Relaxed surfaces of HfO2 (Pbca)

Miller indices refer to the conventional cell with roughly a = 10.1 Å, b = 5.2 Å, c = 5.3 Å. A slab's termination, or an adsorbate's site, needn't be the most stable one. Unless it was free, the lattice is the bulk crystal's, which may come from another functional.

A (211) slab (32 Hf and 64 O atoms), relaxed in r2SCAN:
96
Lattice="7.3929 0 0 -0.1849 12.5499 0 0 0 26.5105" pbc="T T F"
O 1.854 3.362 7.524
O 2.295 10.667 7.596
O 4.291 0.459 7.728
O 0.55 0.666 7.925
O 7.123 9.359 8.025
O 1.266 6.379 8.18
Hf 2.52 1.691 8.295
O 5.003 6.577 8.393
Hf 5.973 1.406 8.537
O 4.333 2.805 8.522
Hf 0.593 11.15 8.491
O 6.749 3.385 8.605
Hf 3.821 11.202 8.736
Hf 6.973 7.572 8.843
Hf 1.159 4.404 9.043
Hf 5.127 4.595 9.121
Hf 2.994 7.251 9.13
O 5.947 11.773 9.099
O 3.828 9.145 9.329
O 2.306 12.32 9.521
O 3.105 5.184 9.654
O 1.818 2.543 9.965
O 6.843 5.564 9.971
O 1.274 8.058 10.028
O 5.727 1.34 10.509
O 6.158 8.356 10.544
O 0.542 10.775 10.579
O 4.185 11.179 10.923
O 4.993 4.101 11.113
O 3.613 7.208 11.075
Hf 6.215 11.981 11.23
Hf 4.435 9.088 11.38
O 1.346 4.515 11.469
Hf 2.208 11.838 11.581
O 0.704 0.532 11.666
Hf 0.449 8.875 11.694
O 3.213 1.144 11.906
Hf 3.282 5.308 11.875
Hf 1.525 2.407 12.004
Hf 6.774 5.147 12.052
O 2.437 9.69 12.106
Hf 4.926 2.217 12.253
O 0.139 7.006 12.441
O 6.152 10.112 12.365
O 6.912 3.024 12.601
O 5.615 0.353 12.893
O 3.228 3.439 12.963
O 5.029 5.783 12.993
O 2.549 6.26 13.518
O 4.35 8.604 13.547
O 1.963 11.69 13.617
O 0.666 9.019 13.909
O 1.426 1.931 14.145
O 0.046 5.036 14.07
Hf 2.652 9.826 14.257
O 5.141 2.353 14.404
Hf 0.804 6.896 14.458
Hf 6.053 9.635 14.507
Hf 4.296 6.735 14.635
O 4.365 10.899 14.605
Hf 7.129 3.167 14.817
O 6.873 11.511 14.845
Hf 5.37 0.204 14.929
O 6.232 7.528 15.041
Hf 3.143 2.955 15.131
Hf 1.363 0.061 15.28
O 3.965 4.834 15.435
O 2.585 7.942 15.397
O 3.393 0.864 15.588
O 7.036 1.268 15.932
O 1.42 3.687 15.967
O 1.851 10.702 16.002
O 6.304 3.985 16.483
O 0.735 6.479 16.54
O 5.76 9.5 16.546
O 4.473 6.859 16.856
O 5.087 12.273 16.989
O 3.75 2.898 17.182
O 1.631 0.27 17.412
Hf 4.584 4.792 17.381
Hf 2.451 7.448 17.389
Hf 6.419 7.639 17.468
Hf 0.605 4.47 17.668
Hf 3.757 0.841 17.774
O 0.829 8.658 17.906
Hf 6.985 0.892 18.02
O 3.245 9.238 17.989
Hf 1.605 10.637 17.973
O 2.575 5.466 18.117
Hf 5.058 10.352 18.215
O 6.312 5.663 18.33
O 0.455 2.684 18.486
O 7.028 11.377 18.586
O 3.287 11.584 18.783
O 5.283 1.376 18.915
O 5.723 8.681 18.986

A (111) slab (24 Hf and 48 O atoms), relaxed in r2SCAN:
72
Lattice="7.3929 0 0 3.604 10.7951 0 0 0 24.9686" pbc="T T F"
O 4.988 5.84 7.546
O 5.702 2.863 7.725
O 8.859 6.067 7.652
O 7.548 8.775 7.847
Hf 3.314 6.959 8.091
Hf 6.737 7.066 8.24
O 0.728 0.186 8.718
O 8.18 2.615 8.743
O 4.993 8.064 8.709
O 4.384 0.606 8.828
Hf 6.378 1.462 8.945
O 3.19 3.233 8.862
Hf 5.02 4.208 8.93
Hf 1.493 4.448 8.969
O 9.955 8.549 9.045
Hf 2.412 1.312 9.242
O 6.92 5.174 9.304
O 3.224 5.692 9.555
Hf 8.16 9.469 9.637
O 7.363 7.536 10.089
Hf 4.212 9.406 10.084
O 5.768 2.756 10.321
O 6.232 10.185 10.32
O 9.878 10.622 10.491
O 8.826 4.545 11.01
O 2.113 1.764 11.166
O 5.126 5.03 11.214
Hf 7.081 5.908 11.389
O 3.918 7.709 11.368
Hf 3.18 5.806 11.707
O 8.095 9.581 12.06
O 4.44 10.084 12.197
Hf 2.845 0.133 12.338
Hf 5.358 3.193 12.344
O 8.821 6.716 12.296
O 4.52 1.307 12.399
Hf 6.194 0.013 12.624
O 7.031 1.898 12.569
Hf 1.314 3.072 12.63
O 6.334 7.284 12.673
O 3.322 3.917 12.772
O 7.061 4.419 12.909
Hf 4.583 8.194 13.262
O 3.845 6.291 13.6
Hf 8.074 8.092 13.58
O 2.046 1.442 13.803
O 10.03 8.97 13.755
O 6.33 9.455 13.958
O 5.278 3.378 14.477
O 5.784 0.45 14.647
O 1.531 3.816 14.649
Hf 3.55 4.594 14.885
O 7.793 6.465 14.879
Hf 6.995 4.531 15.332
O 4.539 8.308 15.414
Hf 1.746 1.894 15.727
O 8.235 8.826 15.664
O 5.201 5.451 15.924
Hf 5.174 1.744 16.023
Hf 6.27 9.552 16
Hf 10.135 9.792 16.038
O 7.168 2.599 16.141
O 4.572 10.767 16.106
O 3.372 0.59 16.225
O 3.43 3.019 16.251
O 2.769 5.937 16.26
Hf 8.419 6.934 16.729
Hf 4.448 7.041 16.877
O 7.607 5.225 17.121
O 5.85 0.342 17.244
O 6.297 7.933 17.317
O 2.775 8.16 17.422

A (011) slab (24 Hf and 48 O atoms), relaxed in r2SCAN:
72
Lattice="7.3929 0 0 0 10.1429 0 0 0 26.7199" pbc="T T F"
O 0.159 0.228 7.56
O 5.046 7.44 8.163
O 1.47 7.656 8.215
Hf 3.36 8.624 8.321
Hf 6.795 8.785 8.422
O 2.644 0.298 8.614
O 5.056 9.877 8.616
Hf 0.795 1.308 9.126
O 5.677 4.767 9.31
O 6.241 2.116 9.36
O 2.522 2.613 9.352
Hf 4.24 1.415 9.516
Hf 1.49 6.573 10.005
O 0.191 9.776 10.042
Hf 5.01 6.373 10.094
O 6.916 7.397 10.087
O 3.234 7.961 10.139
O 3.168 5.42 10.326
O 0.756 4.755 10.398
Hf 6.395 3.682 10.817
O 3.915 0.346 11.182
O 0.722 2.327 11.182
O 4.426 2.844 11.16
Hf 2.406 3.652 11.166
O 5.69 5.41 11.82
Hf 7.095 8.756 11.821
O 1.443 7.374 11.881
O 5.127 7.915 11.926
Hf 3.174 8.798 12.151
O 6.331 0.359 12.46
O 1.439 9.839 12.452
Hf 4.63 1.451 12.84
O 2.645 2.31 12.969
O 6.302 2.8 13.004
O 2.063 4.815 12.951
Hf 0.627 1.443 13.159
Hf 5.334 6.514 13.561
O 7.052 7.871 13.716
O 3.316 7.382 13.751
O 3.898 9.887 13.769
Hf 1.331 6.523 13.88
O 4.522 4.767 14.268
O 7.023 5.43 14.26
Hf 2.786 3.726 14.569
O 4.518 2.303 14.839
O 0.833 2.844 14.794
O 0.27 0.339 14.9
Hf 6.259 3.685 14.898
O 2.045 5.417 15.538
O 5.238 7.399 15.538
O 1.535 7.915 15.56
Hf 3.555 8.724 15.554
Hf 6.958 8.753 15.903
O 5.204 9.826 16.322
O 2.793 0.349 16.394
Hf 0.951 1.301 16.626
O 6.438 2.325 16.633
O 2.727 2.89 16.581
Hf 4.471 1.502 16.715
O 5.77 4.704 16.678
Hf 1.72 6.487 17.204
O 7.113 7.188 17.36
O 3.439 7.684 17.368
O 0.284 9.838 17.41
Hf 5.166 6.379 17.594
O 0.904 4.806 18.104
O 3.317 5.369 18.106
Hf 6.559 3.714 18.297
Hf 2.601 3.553 18.398
O 4.491 2.585 18.505
O 0.914 2.369 18.557
O 5.802 5.3 19.16

A (101) slab (24 Hf and 48 O atoms), relaxed in r2SCAN:
72
Lattice="5.1618 0 0 0 11.4407 0 0 0 28.8936" pbc="T T F"
O 4.335 3.151 7.905
O 1.304 8.248 7.861
O 1.435 0.063 8.242
O 4.141 0.116 8.263
Hf 0.284 9.805 8.379
Hf 2.984 4.453 8.611
Hf 0.134 1.69 8.854
O 3.9 6.285 8.881
O 3.638 9.232 8.995
O 1.736 2.972 9.162
O 1.401 5.765 9.222
Hf 2.401 7.61 9.447
Hf 2.834 11.123 9.731
O 1.263 9.557 10.156
O 3.913 1.485 10.435
O 3.635 4.246 10.442
Hf 5.052 5.802 10.639
O 1.312 1.011 10.7
Hf 2.342 2.79 11.224
O 3.874 7.576 11.18
O 4.092 10.533 11.308
O 1.328 7.249 11.381
O 0.959 4.234 11.529
Hf 0.147 8.979 11.968
Hf 4.951 0.786 12.216
O 4.298 5.612 12.703
O 3.84 2.658 12.789
O 1.031 10.681 12.815
O 1.265 2.212 13.033
Hf 2.796 6.961 13.021
Hf 0.206 4.078 13.499
O 3.858 8.796 13.521
O 3.598 0.304 13.682
O 1.704 5.426 13.848
O 1.254 8.343 13.768
Hf 2.365 10.205 14.316
Hf 2.797 2.037 14.578
O 3.458 6.816 15.045
O 3.908 3.899 15.126
O 1.564 0.497 15.212
O 1.303 3.446 15.372
Hf 4.956 8.164 15.394
Hf 2.366 5.281 15.873
O 3.897 10.03 15.861
O 4.131 1.561 16.079
O 1.322 9.584 16.104
O 0.864 6.63 16.191
Hf 0.211 0.016 16.678
Hf 5.015 3.263 16.925
O 4.202 8.008 17.365
O 3.834 4.993 17.513
O 1.07 1.709 17.586
O 1.288 4.666 17.714
Hf 2.82 9.452 17.669
O 3.85 11.231 18.194
Hf 0.11 6.44 18.254
O 1.527 7.996 18.452
O 1.249 10.757 18.459
O 3.899 2.685 18.738
Hf 2.328 1.119 19.163
Hf 2.761 4.632 19.446
O 3.761 6.477 19.672
O 3.426 9.27 19.732
O 1.523 3.01 19.898
O 1.262 5.957 20.013
Hf 5.027 10.552 20.04
Hf 2.178 7.789 20.283
Hf 4.878 2.437 20.514
O 1.021 0.685 20.631
O 3.726 0.739 20.651
O 3.858 3.994 21.032
O 0.827 9.091 20.988
